Relaxed structures from a DFT study of the gas-phase protolysis Al(N(CH3)2)3 + HCl → Al(N(CH3)2)2Cl + HN(CH3)2

They can include metastable forms and fragments. Learned potentials proposed many of the starting structures.

The products' complex (1 Al, 6 C, 1 Cl, 19 H and 3 N atoms, singlet), relaxed in ωB97X-D3(BJ):
30
pbc="F F F"
Al 0.364 0.462 0.605
C -1.579 -1.617 0.675
H -1.688 -2.358 1.494
H -2.563 -1.567 0.161
H -0.85 -2.029 -0.042
N -1.149 -0.325 1.162
C -2.07 0.233 2.128
H -3.082 0.393 1.697
H -1.705 1.203 2.497
H -2.2 -0.43 3.007
C 1.977 -1.881 0.83
H 2.842 -1.821 1.523
H 1.101 -2.184 1.425
H 2.195 -2.699 0.112
N 1.725 -0.625 0.156
C 2.884 -0.158 -0.57
H 2.694 0.823 -1.04
H 3.181 -0.858 -1.379
H 3.771 -0.024 0.082
C -1.294 2.19 -1.019
H -2.125 1.556 -0.681
H -1.102 2.953 -0.254
H -1.56 2.672 -1.974
N -0.094 1.341 -1.168
C -0.268 0.331 -2.23
H -1.086 -0.342 -1.937
H -0.518 0.804 -3.193
H 0.65 -0.262 -2.322
Cl 0.855 2.278 1.663
H 0.691 1.942 -1.408
